Relaxed crystal structures

BaGa3SbO5 (Imma), relaxed in r2SCAN:
{"group": "Imma", "cell": {"a": 5.097, "b": 5.618, "c": 24.527}, "sites": [["Ba", "4e", 0, 0.25, 0.1621], ["Ga", "4e", 0, 0.25, 0.9708], ["Ga", "8h", 0, 0.0194, 0.5623], ["Sb", "4e", 0, 0.25, 0.7198], ["O", "4e", 0, 0.25, 0.3962], ["O", "8f", 0.2473, 0, 0], ["O", "8i", 0.2488, 0.25, 0.5883]]}

BaGa3SbO5 (Pm), relaxed in r2SCAN:
{"group": "Pm", "cell": {"a": 14.816, "b": 8.92, "c": 5.124, "beta": 88.27}, "sites": [["Ba", "1b", 0.232, 0.5, 0.03], ["Ba", "1a", 0.2107, 0, 0.113], ["Ba", "1a", 0.5248, 0, 0.5498], ["Ba", "1a", 0.7895, 0, 0.9497], ["Ga", "2c", -0.0065, 0.1705, 0.0331], ["Ga", "1a", -0.0064, 0, 0.5296], ["Ga", "1b", -0.0137, 0.5, 0.029], ["Ga", "2c", 0.1045, 0.3226, 0.5268], ["Ga", "2c", 0.8775, 0.3256, 0.5308], ["Ga", "2c", 0.3177, 0.1968, 0.6155], ["Ga", "2c", 0.4342, 0.3078, 0.1268], ["Sb", "2c", 0.6126, 0.2712, 0.0216], ["Sb", "2c", 0.6898, 0.3368, 0.5139], ["O", "2c", 0.0668, 0.157, 0.3481], ["O", "2c", 0.9135, 0.1594, 0.7116], ["O", "1a", 0.0552, 0, 0.8555], ["O", "1a", 0.9237, 0, 0.2133], ["O", "1b", 0.0767, 0.5, 0.3476], ["O", "1b", 0.9055, 0.5, 0.7075], ["O", "2c", 0.0639, 0.337, 0.8731], ["O", "2c", 0.9194, 0.3329, 0.1888], ["O", "2c", 0.2288, 0.3232, 0.5121], ["O", "1a", 0.2785, 0, 0.5866], ["O", "2c", 0.3366, 0.2213, 0.9664], ["O", "2c", 0.4287, 0.2156, 0.4492], ["O", "1b", 0.3992, 0.5, 1.1467]]}

BaGa3SbO5 (P21), relaxed in r2SCAN:
{"group": "P2_1", "cell": {"a": 8.771, "b": 5.06, "c": 29.251, "beta": 94.63}, "sites": [["Ba", "2a", 0.2693, 0.02, 0.0755], ["Ba", "2a", 0.7702, 0.0922, 0.0869], ["Ba", "2a", 0.8565, 0.8933, 0.3066], ["Ba", "2a", 0.3575, 0.9421, 0.3212], ["Ga", "2a", 0.9649, 0.6045, 0.0294], ["Ga", "2a", 0.5526, 0.5977, 0.0292], ["Ga", "2a", 0.1101, 0.4994, 0.1406], ["Ga", "2a", 0.4678, 0.4957, 0.1403], ["Ga", "2a", 0.9724, -0.0114, 0.1972], ["Ga", "2a", 0.6373, -0.0167, 0.1975], ["Ga", "2a", 0.805, 0.4865, 0.1976], ["Ga", "2a", 0.3048, -0.0131, 0.199], ["Ga", "2a", 0.1412, 0.4843, 0.258], ["Ga", "2a", 0.5041, 0.4683, 0.2561], ["Ga", "2a", 0.0427, 0.4351, 0.3716], ["Ga", "2a", 0.6522, 0.4061, 0.371], ["Sb", "2a", 0.9993, 0.7352, 0.4462], ["Sb", "2a", 0.724, 0.075, 0.4422], ["Sb", "2a", 0.2265, 0.1223, 0.4313], ["Sb", "2a", 0.4882, 0.6883, 0.4363], ["O", "2a", 0.7618, 0.5487, 0.0394], ["O", "2a", 0.9924, 0.9667, 0.0263], ["O", "2a", 0.5184, 0.9576, 0.0264], ["O", "2a", 0.0959, 0.4938, 0.0773], ["O", "2a", 0.4522, 0.4752, 0.0771], ["O", "2a", 0.2923, 0.3141, 0.1553], ["O", "2a", 0.9518, 0.3071, 0.159], ["O", "2a", 0.6366, 0.309, 0.1601], ["O", "2a", 0.1328, 0.846, 0.16], ["O", "2a", 0.4568, 0.8417, 0.1591], ["O", "2a", 0.794, 0.8126, 0.1624], ["O", "2a", 0.8146, 0.1573, 0.2316], ["O", "2a", 0.1519, 0.1342, 0.2396], ["O", "2a", 0.4797, 0.1251, 0.2361], ["O", "2a", 0.9741, 0.6643, 0.2338], ["O", "2a", 0.6602, 0.6654, 0.2373], ["O", "2a", 0.3199, 0.657, 0.2425], ["O", "2a", 0.1368, 0.5651, 0.32], ["O", "2a", 0.5114, 0.4408, 0.3191], ["O", "2a", 0.8399, 0.4027, 0.3429]]}

BaGa3SbO5 (Cm), relaxed in r2SCAN:
{"group": "Cm", "cell": {"a": 44.447, "b": 9.119, "c": 5.425, "beta": 87.19}, "sites": [["Ba", "2a", 0, 0, 0.48], ["Ba", "2a", 0.5035, 0, -0.0175], ["Ba", "2a", 0.609, 0, -0.0584], ["Ba", "2a", 0.4042, 0, 1.0141], ["Ba", "2a", 0.1015, 0, 0.4152], ["Ba", "2a", 0.9013, 0, 0.525], ["Ga", "4b", 0.0419, 0.1713, -0.0609], ["Ga", "4b", 0.9644, 0.1706, 1.0166], ["Ga", "4b", 0.0649, 0.3279, 0.4383], ["Ga", "4b", 0.9401, 0.3271, 0.5312], ["Ga", "4b", 0.141, 0.3192, 0.4533], ["Ga", "4b", 0.8631, 0.3296, 0.5276], ["Ga", "4b", 0.174, 0.1848, -0.0302], ["Ga", "4b", 0.8443, 0.1747, 1.0176], ["Ga", "2a", 0.2205, 0, 0.5941], ["Ga", "2a", 0.7622, 0, 0.7807], ["Sb", "4b", 0.2205, 0.2405, 0.2661], ["Sb", "4b", 0.2791, 0.2512, 1.0317], ["Sb", "2a", 0.7098, 0, 0.5624], ["Sb", "2a", 0.2781, 0, 0.708], ["O", "4b", 0.0043, 0.18, 0.1001], ["O", "2a", 0.0494, 0, 0.7641], ["O", "2a", 0.9554, 0, 0.8515], ["O", "4b", 0.0382, 0.3146, 0.7033], ["O", "4b", 0.9588, 0.3318, 0.825], ["O", "4b", 0.0669, 0.1865, 0.1953], ["O", "4b", 0.9466, 0.1691, 0.329], ["O", "2a", 0.5603, 0, 0.2659], ["O", "2a", 0.4468, 0, 0.3608], ["O", "4b", 0.1018, 0.304, 0.582], ["O", "4b", 0.9008, 0.302, 0.6577], ["O", "2a", 0.6464, 0, 0.3079], ["O", "2a", 0.3616, 0, 0.3578], ["O", "4b", 0.1452, 0.174, 0.2194], ["O", "4b", 0.8628, 0.1809, 0.3], ["O", "4b", 0.1627, 0.3082, 0.7319], ["O", "4b", 0.8392, 0.3226, 0.8092], ["O", "2a", 0.1857, 0, 0.8218], ["O", "2a", 0.8491, 0, 0.8643]]}

BaGa2O4 (Imm2), relaxed in r2SCAN:
{"group": "Imm2", "cell": {"a": 8.945, "b": 9.233, "c": 5.424}, "sites": [["Ba", "2a", 0, 0, 0.49], ["Ba", "2b", 0, 0.5, 0.0013], ["Ga", "8e", 0.1927, 0.1698, -0.0045], ["O", "4d", 0, 0.1793, 0.1186], ["O", "4c", 0.2307, 0, 0.8244], ["O", "8e", 0.2989, 0.1759, 0.2835]]}

BaGa3SbO5 (P-1), relaxed in r2SCAN:
{"group": "P-1", "cell": {"a": 8.89, "b": 5.088, "c": 28.163, "alpha": 94.96, "beta": 84.2, "gamma": 89.88}, "sites": [["Ba", "2i", 0.4519, 0.0922, 0.1247], ["Ba", "2i", 0.9311, 0.1594, 0.1184], ["Ba", "2i", 0.9158, 0.286, 0.3587], ["Ba", "2i", 0.4129, 0.2558, 0.3754], ["Ga", "2i", 0.1654, 0.0022, 0.0015], ["Ga", "1c", 0, 0.5, 0], ["Ga", "1d", 0.5, 0, 0], ["Ga", "2i", 0.3015, 0.5379, 0.0587], ["Ga", "2i", 0.6584, 0.5345, 0.0587], ["Ga", "2i", 0.2641, 0.6303, 0.1889], ["Ga", "2i", 0.6212, 0.627, 0.1882], ["Ga", "2i", 0.0911, 0.1646, 0.2435], ["Ga", "2i", 0.7549, 0.1674, 0.2454], ["Ga", "2i", 0.923, 0.6699, 0.2433], ["Ga", "2i", 0.4221, 0.1644, 0.2495], ["Ga", "2i", 0.2199, 0.7028, 0.3093], ["Ga", "2i", 0.5875, 0.7068, 0.3107], ["Sb", "2i", 0.1592, 0.7974, 0.4065], ["Sb", "2i", 0.6568, 0.7762, 0.4015], ["Sb", "2i", 0.9215, 0.7715, 0.4825], ["Sb", "2i", 0.4148, 0.7917, 0.4767], ["O", "2i", 0.985, 0.8457, 0.0367], ["O", "2i", 0.3233, 0.8773, 0.0402], ["O", "2i", 0.6512, 0.8748, 0.0408], ["O", "2i", 0.1409, 0.3407, 0.0419], ["O", "2i", 0.8288, 0.3406, 0.0374], ["O", "2i", 0.4854, 0.3486, 0.0423], ["O", "2i", 0.2992, 0.5643, 0.1236], ["O", "2i", 0.6602, 0.5204, 0.1235], ["O", "2i", 0.4388, 0.8168, 0.2028], ["O", "2i", 0.2755, 0.2938, 0.2086], ["O", "2i", 0.5941, 0.2939, 0.209], ["O", "2i", 0.0945, 0.8289, 0.204], ["O", "2i", 0.7783, 0.8337, 0.2036], ["O", "2i", 0.9356, 0.3262, 0.2081], ["O", "2i", 0.9127, 0.0121, 0.2797], ["O", "2i", 0.2444, 0.0354, 0.287], ["O", "2i", 0.5746, 0.0378, 0.2871], ["O", "2i", 0.0694, 0.5079, 0.2841], ["O", "2i", 0.7543, 0.5105, 0.284], ["O", "2i", 0.4075, 0.5184, 0.2963]]}

BaGa4O7 (Pm), relaxed in r2SCAN:
{"group": "Pm", "cell": {"a": 6.927, "b": 8.86, "c": 5.07, "beta": 88.85}, "sites": [["Ba", "1b", 0.5, 0.5, 0], ["Ba", "1a", 0.4654, 0, 0.1229], ["Ga", "2c", -0.0074, 0.1654, -0.008], ["Ga", "1a", -0.0109, 0, 0.4977], ["Ga", "1b", 0.0017, 0.5, -0.0088], ["Ga", "2c", 0.2343, 0.32, 0.4902], ["Ga", "2c", 0.7591, 0.3201, 0.4886], ["O", "1a", 0.1432, 0, 0.819], ["O", "1a", 0.8455, 0, 0.1724], ["O", "2c", 0.1637, 0.3367, 0.8412], ["O", "2c", 0.8423, 0.3379, 0.1404], ["O", "2c", 0.1536, 0.1553, 0.3105], ["O", "2c", 0.8347, 0.1587, 0.6777], ["O", "1b", 0.1734, 0.5, 0.3151], ["O", "1b", 0.8132, 0.5, 0.6694], ["O", "2c", 0.4975, 0.3097, 0.4393]]}

BaGa3SbO5 (P-1), relaxed in r2SCAN:
{"group": "P-1", "cell": {"a": 5.115, "b": 5.119, "c": 28.111, "alpha": 87.16, "beta": 89.61, "gamma": 119.86}, "sites": [["Ba", "2i", 0.3046, 0.6187, 0.1212], ["Ba", "2i", 0.5837, 0.2135, 0.3573], ["Ga", "2i", 0.3342, 0.6683, 0.9965], ["Ga", "2i", 0.9864, 0.9779, 0.0559], ["Ga", "2i", 0.9558, 0.9271, 0.1879], ["Ga", "2i", 0.2748, 0.572, 0.2463], ["Ga", "2i", 0.6102, 0.2406, 0.2381], ["Ga", "2i", 0.9269, 0.8809, 0.3044], ["Sb", "2i", 0.9204, 0.8926, 0.4107], ["Sb", "2i", 0.6982, 0.391, 0.4783], ["O", "2i", 0.3377, 0.977, 0.0393], ["O", "2i", 0.9985, 0.3392, 0.0393], ["O", "2i", 0.6361, 0.6377, 0.0393], ["O", "2i", 0.9707, 0.9513, 0.1218], ["O", "2i", 0.5954, 0.9136, 0.2033], ["O", "2i", 0.9605, 0.5724, 0.2034], ["O", "2i", 0.2998, 0.2778, 0.2033], ["O", "2i", 0.2839, 0.8999, 0.2817], ["O", "2i", 0.9281, 0.2334, 0.2822], ["O", "2i", 0.5935, 0.5433, 0.2808]]}

BaGa3SbO5 (P1), relaxed in r2SCAN:
{"group": "P1", "cell": {"a": 8.908, "b": 5.134, "c": 29.171, "alpha": 93.93, "beta": 89.76, "gamma": 90.15}, "sites": [["Ba", "1a", 0.5, 0.068, 0.131], ["Ba", "1a", 0.0031, 0.4675, 0.8729], ["Ba", "1a", -0.0004, 0.1562, 0.144], ["Ba", "1a", 0.5032, 0.5456, 0.8599], ["Ba", "1a", 0.9905, 0.0666, 0.3623], ["Ba", "1a", 0.512, 0.2868, 0.6416], ["Ba", "1a", 0.493, 0.1167, 0.3704], ["Ba", "1a", 0.0093, 0.3284, 0.6335], ["Ga", "1a", 0.3059, 0.1353, 0.0303], ["Ga", "1a", 0.6966, 0.1349, 0.0302], ["Ga", "1a", 0.1972, 0.6126, 0.9736], ["Ga", "1a", 0.8065, 0.6135, 0.9736], ["Ga", "1a", 0.1942, 0.6507, 0.0869], ["Ga", "1a", 0.8064, 0.6506, 0.0869], ["Ga", "1a", 0.3086, 0.0843, 0.917], ["Ga", "1a", 0.6965, 0.0847, 0.9169], ["Ga", "1a", 0.3196, 0.5807, 0.1951], ["Ga", "1a", 0.6786, 0.5812, 0.1952], ["Ga", "1a", 0.1835, 0.9303, 0.8088], ["Ga", "1a", 0.8245, 0.9306, 0.8086], ["Ga", "1a", 0.1666, 0.0947, 0.253], ["Ga", "1a", 0.8292, 0.0945, 0.253], ["Ga", "1a", 0.3357, 0.3984, 0.7508], ["Ga", "1a", 0.6733, 0.3994, 0.7509], ["Ga", "1a", -0.0021, 0.5968, 0.2533], ["Ga", "1a", 0.5046, 0.901, 0.7505], ["Ga", "1a", 0.4985, 0.1002, 0.2513], ["Ga", "1a", 0.0039, 0.4061, 0.7526], ["Ga", "1a", 0.3175, 0.607, 0.3129], ["Ga", "1a", 0.6788, 0.6047, 0.3146], ["Ga", "1a", 0.185, 0.8628, 0.6908], ["Ga", "1a", 0.8237, 0.8626, 0.6894], ["Sb", "1a", 0.2351, 0.6161, 0.402], ["Sb", "1a", 0.7475, 0.6039, 0.4047], ["Sb", "1a", 0.4838, 0.667, 0.4624], ["Sb", "1a", 0.1073, 0.2009, 0.4859], ["Sb", "1a", 0.3948, 0.2276, 0.5186], ["Sb", "1a", 0.0209, 0.7589, 0.5412], ["Sb", "1a", 0.757, 0.8052, 0.599], ["Sb", "1a", 0.2697, 0.7922, 0.6019], ["O", "1a", 0.2408, 0.4795, 0.0295], ["O", "1a", 0.7615, 0.4798, 0.0295], ["O", "1a", 0.2623, 0.958, 0.9744], ["O", "1a", 0.7417, 0.9584, 0.9743], ["O", "1a", 0.5011, 0.1291, 0.0431], ["O", "1a", 0.002, 0.5971, 0.9608], ["O", "1a", 0.2182, 1.0016, 0.0802], ["O", "1a", 0.7829, 1.0015, 0.0801], ["O", "1a", 0.2847, 0.4403, 0.9237], ["O", "1a", 0.7201, 0.4409, 0.9236], ["O", "1a", 0, 0.6058, 0.105], ["O", "1a", 0.5027, 0.0256, 0.8988], ["O", "1a", 0.3208, 0.5495, 0.1313], ["O", "1a", 0.6787, 0.5495, 0.1314], ["O", "1a", 0.1821, 0.9479, 0.8726], ["O", "1a", 0.8242, 0.9497, 0.8725], ["O", "1a", 0.4987, 0.4053, 0.2084], ["O", "1a", 0.0038, 0.7445, 0.7955], ["O", "1a", 0.1572, 0.4032, 0.2152], ["O", "1a", 0.8401, 0.4034, 0.2152], ["O", "1a", 0.3454, 0.7372, 0.7886], ["O", "1a", 0.6626, 0.7371, 0.7886], ["O", "1a", 0.3357, 0.9323, 0.2144], ["O", "1a", 0.6619, 0.933, 0.2142], ["O", "1a", 0.167, 0.2667, 0.7896], ["O", "1a", 0.8408, 0.2677, 0.7896], ["O", "1a", -0.0019, 0.9106, 0.2196], ["O", "1a", 0.504, 0.241, 0.7843], ["O", "1a", -0.0024, 0.2828, 0.2871], ["O", "1a", 0.5048, 0.5607, 0.7168], ["O", "1a", 0.1569, 0.788, 0.2911], ["O", "1a", 0.838, 0.7876, 0.2913], ["O", "1a", 0.3456, 0.0626, 0.7125], ["O", "1a", 0.6646, 0.0622, 0.7127], ["O", "1a", 0.3364, 0.2563, 0.2901], ["O", "1a", 0.659, 0.2558, 0.2902], ["O", "1a", 0.1658, 0.5311, 0.714], ["O", "1a", 0.8433, 0.5317, 0.7134], ["O", "1a", 0.499, 0.778, 0.2977], ["O", "1a", 0.0045, 0.0473, 0.7061]]}

BaGa3SbO5 (P41), relaxed in r2SCAN:
{"group": "P4_1", "cell": {"a": 13.002, "c": 5.534}, "sites": [["Ba", "4a", 0.3975, 0.1909, 0.25], ["Ga", "4a", 0.2422, 0.0917, 0.6188], ["Ga", "4a", 0.2967, -0.1035, 0.2106], ["Ga", "4a", 0.4829, 0.0577, 0.7667], ["Sb", "4a", 0.1302, -0.0242, -0.1062], ["O", "4a", 0.2894, 0.0255, 0.3377], ["O", "4a", 0.2179, 0.223, 0.5055], ["O", "4a", 0.3623, 0.1314, 0.7766], ["O", "4a", 0.4228, -0.1396, 0.1021], ["O", "4a", 0.4789, -0.0603, 0.5881]]}

BaGa3SbO5 (P1), relaxed in r2SCAN:
{"group": "P1", "cell": {"a": 8.867, "b": 5.116, "c": 28.642, "alpha": 93.85, "beta": 90.74, "gamma": 89.83}, "sites": [["Ba", "1a", 0.5, 0.02, 0.101], ["Ba", "1a", 0.492, -0.0558, 0.8977], ["Ba", "1a", 0.0005, 0.1044, 0.1165], ["Ba", "1a", -0.0114, 0.0162, 0.8836], ["Ba", "1a", 0.0115, 1.0048, 0.3388], ["Ba", "1a", 0.511, 1.0688, 0.345], ["Ba", "1a", 0.0098, 0.7153, 0.664], ["Ba", "1a", 0.5001, 0.7708, 0.6454], ["Ga", "1a", 0.2919, 0.0765, -0.0007], ["Ga", "1a", 0.6995, 0.0739, -0.0006], ["Ga", "1a", 0.1941, 0.5981, 0.0579], ["Ga", "1a", 0.8037, 0.5956, 0.0579], ["Ga", "1a", 0.1904, 0.5557, 0.9409], ["Ga", "1a", 0.7994, 0.5516, 0.9411], ["Ga", "1a", 0.3236, 0.5264, 0.1677], ["Ga", "1a", 0.6825, 0.5254, 0.1675], ["Ga", "1a", 0.3129, 0.4007, 0.8313], ["Ga", "1a", 0.6689, 0.3982, 0.8313], ["Ga", "1a", 0.1747, 1.0403, 0.2271], ["Ga", "1a", 0.8372, 1.0399, 0.2268], ["Ga", "1a", 0.1574, 0.8679, 0.7737], ["Ga", "1a", 0.8214, 0.8636, 0.7724], ["Ga", "1a", 0.0062, 0.5422, 0.2275], ["Ga", "1a", -0.0107, 0.3656, 0.7731], ["Ga", "1a", 0.5055, 0.0446, 0.2244], ["Ga", "1a", 0.4891, -0.1334, 0.7715], ["Ga", "1a", 0.3275, 0.5509, 0.2898], ["Ga", "1a", 0.6894, 0.5494, 0.2884], ["Ga", "1a", 0.3084, 0.3399, 0.7124], ["Ga", "1a", 0.6687, 0.3296, 0.7138], ["Ga", "1a", 0.1682, 0.2247, 0.5995], ["Ga", "1a", 0.7898, 0.2179, 0.5997], ["Sb", "1a", 0.2583, 0.5449, 0.3816], ["Sb", "1a", 0.7695, 0.5399, 0.3795], ["Sb", "1a", 0.5191, 0.6781, 0.437], ["Sb", "1a", -0.1481, 0.092, 0.4754], ["Sb", "1a", 0.1153, 0.4417, 0.5183], ["Sb", "1a", 0.8173, -0.2628, 0.5486], ["Sb", "1a", 0.3088, -0.0935, 0.5371], ["Sb", "1a", 0.5929, 0.3506, 0.5169], ["O", "1a", 0.2316, 0.426, -0.0008], ["O", "1a", 0.7626, 0.4214, -0.0007], ["O", "1a", 0.4957, 0.0465, -0.0014], ["O", "1a", 0.2255, 0.9514, 0.0535], ["O", "1a", 0.7703, 0.9483, 0.0536], ["O", "1a", 0.2209, 0.9126, 0.9448], ["O", "1a", 0.7654, 0.9071, 0.945], ["O", "1a", -0.0001, 0.5598, 0.0764], ["O", "1a", -0.0057, 0.5028, 0.9223], ["O", "1a", 0.3234, 0.4899, 0.1026], ["O", "1a", 0.6789, 0.4853, 0.1025], ["O", "1a", 0.3188, 0.4196, 0.8961], ["O", "1a", 0.6714, 0.4074, 0.8961], ["O", "1a", 0.5038, 0.3486, 0.1808], ["O", "1a", 0.49, 0.2115, 0.8162], ["O", "1a", 0.1622, 0.3494, 0.1883], ["O", "1a", 0.8463, 0.3496, 0.1884], ["O", "1a", 0.1502, 0.2028, 0.8119], ["O", "1a", 0.8302, 0.2045, 0.8104], ["O", "1a", 0.3406, 0.8787, 0.1867], ["O", "1a", 0.6674, 0.8779, 0.1864], ["O", "1a", 0.3293, 0.7382, 0.8113], ["O", "1a", 0.6533, 0.7343, 0.8113], ["O", "1a", 0.0048, 0.8564, 0.1928], ["O", "1a", -0.0112, 0.7059, 0.8079], ["O", "1a", 0.0073, 0.2276, 0.2621], ["O", "1a", -0.0107, 0.0236, 0.7387], ["O", "1a", 0.167, 0.7333, 0.266], ["O", "1a", 0.8481, 0.7336, 0.2658], ["O", "1a", 0.1492, 0.5282, 0.7369], ["O", "1a", 0.8317, 0.5286, 0.7326], ["O", "1a", 0.3461, 0.2015, 0.2643], ["O", "1a", 0.6685, 0.2001, 0.2638], ["O", "1a", 0.3244, -0.0018, 0.7305], ["O", "1a", 0.6514, -0.007, 0.7331], ["O", "1a", 0.5075, 0.7216, 0.272], ["O", "1a", 0.4895, 0.5217, 0.7272], ["O", "1a", 0.2828, 0.3926, 0.6489], ["O", "1a", 0.6558, 0.2968, 0.6491], ["O", "1a", 0.9811, 0.1979, 0.6293]]}

BaGa3SbO5 (C2), relaxed in r2SCAN:
{"group": "C2", "cell": {"a": 58.531, "b": 4.998, "c": 8.869, "beta": 90.06}, "sites": [["Ba", "4c", 0.0907, 0, 0.2507], ["Ba", "4c", 0.0967, 0.0723, 0.7478], ["Ba", "4c", 0.2064, 0.8953, 0.7497], ["Ba", "4c", 0.2127, 0.9702, 0.2498], ["Ga", "4c", 0.064, 0.5504, 0.5528], ["Ga", "4c", 0.0645, 0.5519, 0.94], ["Ga", "4c", 0.1215, 0.5031, 0.4295], ["Ga", "4c", 0.1216, 0.5035, 0.0686], ["Ga", "4c", 0.151, 0.4948, 0.7494], ["Ga", "4c", 0.1513, 0.9961, 0.5808], ["Ga", "4c", 0.1514, 0.9963, 0.9181], ["Ga", "4c", 0.1512, 0.9966, 0.2494], ["Ga", "4c", 0.18, 0.4905, 0.4287], ["Ga", "4c", 0.1801, 0.4909, 0.0704], ["Ga", "4c", 0.2354, 0.3864, 0.5448], ["Ga", "4c", 0.2354, 0.3867, 0.955], ["Sb", "4c", 0.0109, 0.5432, 0.146], ["Sb", "4c", 0.0144, 0.0433, 0.759], ["Sb", "4c", 0.0412, 0.0531, 0.4893], ["Sb", "4c", 0.0446, 0.0527, 0.0055], ["O", "4c", 0.0777, 0.5653, 0.7449], ["O", "4c", 0.09, 0.5261, 0.4258], ["O", "4c", 0.0903, 0.5311, 0.0694], ["O", "4c", 0.1286, 0.3201, 0.2493], ["O", "4c", 0.1317, 0.3151, 0.5915], ["O", "4c", 0.1318, 0.3149, 0.9067], ["O", "4c", 0.1323, 0.8505, 0.0865], ["O", "4c", 0.132, 0.8502, 0.4125], ["O", "4c", 0.1343, 0.8232, 0.7494], ["O", "4c", 0.1684, 0.17, 0.7492], ["O", "4c", 0.1704, 0.1421, 0.0868], ["O", "4c", 0.1703, 0.1418, 0.4123], ["O", "4c", 0.1703, 0.674, 0.5926], ["O", "4c", 0.1703, 0.6742, 0.9062], ["O", "4c", 0.173, 0.6719, 0.2496], ["O", "4c", 0.2116, 0.502, 0.4288], ["O", "4c", 0.2116, 0.5029, 0.0707], ["O", "4c", 0.2306, 0.4376, 0.7498], ["O", "4c", 0.2368, 0.0212, 0.5135], ["O", "4c", 0.2368, 0.0216, 0.9864]]}

Ba4Ga10Sb4O17 (P1), no spin, relaxed in r2SCAN:
{"group": "P1", "cell": {"a": 8.834, "b": 5.139, "c": 26.025, "alpha": 94.43, "beta": 89.82, "gamma": 90.16}, "sites": [["Ba", "1a", 0.5, 0.052, 0.084], ["Ba", "1a", 0.0011, 0.4869, 0.9178], ["Ba", "1a", -0.0004, 0.1311, 0.0973], ["Ba", "1a", 0.5012, 0.5554, 0.9045], ["Ba", "1a", 0.9911, 0.0464, 0.3438], ["Ba", "1a", 0.5096, 0.2786, 0.658], ["Ba", "1a", 0.4937, 0.0958, 0.3536], ["Ba", "1a", 0.0068, 0.3184, 0.6481], ["Ga", "1a", 0.2061, 0.6109, 0.0333], ["Ga", "1a", 0.7944, 0.611, 0.0333], ["Ga", "1a", 0.295, 0.0856, 0.9685], ["Ga", "1a", 0.7066, 0.0856, 0.9684], ["Ga", "1a", 0.3199, 0.5549, 0.1575], ["Ga", "1a", 0.6789, 0.5554, 0.1577], ["Ga", "1a", 0.1815, 0.9323, 0.8443], ["Ga", "1a", 0.8225, 0.9324, 0.8441], ["Ga", "1a", 0.1666, 0.0689, 0.2211], ["Ga", "1a", 0.8301, 0.0687, 0.2211], ["Ga", "1a", 0.3339, 0.3958, 0.7806], ["Ga", "1a", 0.6705, 0.3966, 0.7807], ["Ga", "1a", -0.0017, 0.5708, 0.2216], ["Ga", "1a", 0.5023, 0.8978, 0.7802], ["Ga", "1a", 0.4989, 0.0765, 0.2201], ["Ga", "1a", 0.0017, 0.405, 0.7817], ["Ga", "1a", 0.3173, 0.5831, 0.2893], ["Ga", "1a", 0.6802, 0.581, 0.2911], ["Ga", "1a", 0.1834, 0.8553, 0.7123], ["Ga", "1a", 0.8204, 0.855, 0.7108], ["Sb", "1a", 0.2341, 0.5969, 0.3891], ["Sb", "1a", 0.7501, 0.5852, 0.3922], ["Sb", "1a", 0.4847, 0.6509, 0.457], ["Sb", "1a", 0.1054, 0.1848, 0.4827], ["Sb", "1a", 0.395, 0.2131, 0.5198], ["Sb", "1a", 0.0179, 0.7451, 0.5445], ["Sb", "1a", 0.7524, 0.7932, 0.6095], ["Sb", "1a", 0.2688, 0.7809, 0.6126], ["O", "1a", 0.2368, 0.9656, 0.0305], ["O", "1a", 0.7639, 0.9655, 0.0304], ["O", "1a", 0.2643, 0.4422, 0.9713], ["O", "1a", 0.7371, 0.4426, 0.9713], ["O", "1a", 0.0001, 0.56, 0.0427], ["O", "1a", 0.5008, 0.0273, 0.9589], ["O", "1a", 0.3199, 0.5097, 0.0865], ["O", "1a", 0.6799, 0.5097, 0.0866], ["O", "1a", 0.1813, 0.942, 0.9153], ["O", "1a", 0.8214, 0.9434, 0.9152], ["O", "1a", 0.499, 0.3787, 0.1727], ["O", "1a", 0.0018, 0.7441, 0.829], ["O", "1a", 0.1564, 0.3753, 0.179], ["O", "1a", 0.8415, 0.3755, 0.179], ["O", "1a", 0.3444, 0.7359, 0.8228], ["O", "1a", 0.6594, 0.7358, 0.8228], ["O", "1a", 0.3366, 0.9073, 0.178], ["O", "1a", 0.6616, 0.9079, 0.1779], ["O", "1a", 0.1642, 0.2683, 0.8238], ["O", "1a", 0.8392, 0.2693, 0.8238], ["O", "1a", -0.0015, 0.8827, 0.1828], ["O", "1a", 0.5018, 0.2401, 0.819], ["O", "1a", -0.0018, 0.2573, 0.2596], ["O", "1a", 0.5025, 0.5546, 0.7422], ["O", "1a", 0.1573, 0.7634, 0.2638], ["O", "1a", 0.8386, 0.7629, 0.264], ["O", "1a", 0.3434, 0.0572, 0.7377], ["O", "1a", 0.6621, 0.0568, 0.738], ["O", "1a", 0.336, 0.2318, 0.2637], ["O", "1a", 0.6604, 0.2312, 0.2639], ["O", "1a", 0.1644, 0.5251, 0.7383], ["O", "1a", 0.84, 0.5256, 0.7376], ["O", "1a", 0.4995, 0.754, 0.2722], ["O", "1a", 0.0021, 0.0411, 0.7294]]}

BaGa3SbO5 (P-1), relaxed in r2SCAN:
{"group": "P-1", "cell": {"a": 5.136, "b": 8.299, "c": 16.704, "alpha": 77.86, "beta": 89.91, "gamma": 88.39}, "sites": [["Ba", "2i", 0.2095, 0.1356, 0.0834], ["Ba", "2i", 0.2543, 0.4256, 0.2812], ["Ga", "2i", 0.1914, 0.2189, 0.8436], ["Ga", "2i", 0.1961, 0.9179, 0.3403], ["Ga", "2i", 0.2168, 0.5687, 0.8764], ["Ga", "2i", 0.2783, 0.6475, 0.062], ["Ga", "2i", 0.2961, 0.2855, 0.6599], ["Ga", "2i", 0.3474, 0.9165, 0.7616], ["Sb", "2i", 0.1899, 0.3725, 0.5025], ["Sb", "2i", 0.1969, 0.8744, 0.5015], ["O", "2i", 0.0891, 0.823, 0.0847], ["O", "2i", 0.1418, 0.4539, 0.1173], ["O", "2i", 0.1557, 0.368, 0.7465], ["O", "2i", 0.1644, 0.0691, 0.6849], ["O", "2i", 0.262, 0.6994, 0.7754], ["O", "2i", 0.3034, 0.099, 0.263], ["O", "2i", 0.3144, 0.6844, 0.952], ["O", "2i", 0.3237, 0.0098, 0.8538], ["O", "2i", 0.3565, 0.7335, 0.3127], ["O", "2i", 0.3776, 0.3577, 0.9004]]}
